Relaxed structures: TiNbAu

Films of TiNbAu were cut with (001) or (100) faces. Each has the bulk's composition, and bare surfaces. The in-plane lattice was held at the bulk's, and all atoms relaxed.

The (001) surface of TiNbAu (P4/nmm), 9.2 Å film, relaxed in r2SCAN:
6
Lattice="3.3338 0 0 0 3.3338 0 0 0 20.5745" pbc="T T F"
Au 0 1.667 6.475
Ti 1.667 0 7.948
Nb 0 1.667 9.511
Nb 1.667 0 11.064
Ti 0 1.667 12.626
Au 1.667 0 14.1

The (001) surface of TiNbAu (P4/nmm), 9.2 Å film, relaxed in PBEsol:
6
Lattice="3.3031 0 0 0 3.3031 0 0 0 20.5745" pbc="T T F"
Au 0 1.652 6.511
Ti 1.652 0 7.96
Nb 0 1.652 9.52
Nb 1.652 0 11.055
Ti 0 1.652 12.614
Au 1.652 0 14.063

The (100) surface of TiNbAu (P4/nmm), 8.3 Å film, relaxed in r2SCAN:
15
Lattice="3.3338 0 0 0 9.3034 0 0 0 19.6062" pbc="T T F"
Au 1.667 8.338 6.456
Ti 1.667 2.415 6.676
Nb 1.667 5.393 6.686
Au 0 0.787 7.991
Ti 0 7.093 8.124
Nb 0 3.878 8.168
Ti 1.667 2.147 9.803
Nb 1.667 5.48 9.803
Au 1.667 8.514 9.803
Nb 0 3.878 11.439
Ti 0 7.093 11.482
Au 0 0.787 11.615
Ti 1.667 2.415 12.93
Nb 1.667 5.393 12.92
Au 1.667 8.338 13.15

The (100) surface of TiNbAu (P4/nmm), 8.3 Å film, relaxed in PBEsol:
15
Lattice="3.3031 0 0 0 9.2236 0 0 0 19.6062" pbc="T T F"
Au 1.652 8.288 6.477
Ti 1.652 2.389 6.685
Nb 1.652 5.353 6.708
Au 0 0.775 8.019
Ti 0 7.029 8.128
Nb 0 3.839 8.178
Ti 1.652 2.131 9.803
Nb 1.652 5.42 9.803
Au 1.652 8.433 9.803
Nb 0 3.839 11.428
Ti 0 7.029 11.478
Au 0 0.775 11.588
Ti 1.652 2.389 12.921
Nb 1.652 5.353 12.898
Au 1.652 8.288 13.13
